Relaxed crystal structures

NbSbO4 (Pnna), relaxed in r2SCAN:
{"group": "Pnna", "cell": {"a": 5.585, "b": 11.889, "c": 4.994}, "sites": [["Nb", "4d", 0.3643, 0.25, 0.25], ["Sb", "4c", 0.25, 0, 0.6929], ["O", "8e", 0.1537, 0.3009, 0.5078], ["O", "8e", 0.4208, 0.0949, 0.4175]]}

NbSbO4 (C2/c), relaxed in r2SCAN:
{"group": "C2/c", "cell": {"a": 12.196, "b": 4.964, "c": 5.541, "beta": 100.37}, "sites": [["Nb", "4c", 0.25, 0.25, 0], ["Sb", "4e", 0, 0.3058, 0.25], ["O", "8f", 0.1999, -0.0111, 0.7355], ["O", "8f", 0.0942, 0.4162, 0.9571]]}

BiNbO4 (Cmcm), relaxed in r2SCAN:
{"group": "Cmcm", "cell": {"a": 3.881, "b": 21.924, "c": 3.787}, "sites": [["Nb", "4c", 0, 0.0648, 0.25], ["Bi", "4c", 0, 0.3073, 0.25], ["O", "4c", 0, 0.1498, 0.25], ["O", "4c", 0, 0.9597, 0.25], ["O", "4c", 0, 0.5638, 0.25], ["O", "4c", 0, 0.7507, 0.25]]}

NbSbO4 (P-1), relaxed in r2SCAN:
{"group": "P-1", "cell": {"a": 4.001, "b": 3.859, "c": 11.227, "alpha": 93.41, "beta": 83.42, "gamma": 90.34}, "sites": [["Nb", "2i", 0.8878, 0.2671, 0.1187], ["Sb", "2i", 0.1966, 0.6467, 0.3854], ["O", "2i", 0.8979, 0.3278, 0.2866], ["O", "2i", 0.9651, 0.7624, 0.076], ["O", "2i", 0.4414, 0.2668, 0.1186], ["O", "2i", 0.2253, 0.2657, 0.4986]]}

NbAsO4 (C2/c), relaxed in r2SCAN:
{"group": "C2/c", "cell": {"a": 12.108, "b": 4.979, "c": 5.395, "beta": 103.26}, "sites": [["Nb", "4c", 0.25, 0.25, 0], ["As", "4e", 0, 0.3494, 0.25], ["O", "8f", 0.2018, 0.0369, 0.6914], ["O", "8f", 0.089, 0.4128, 0.9575]]}
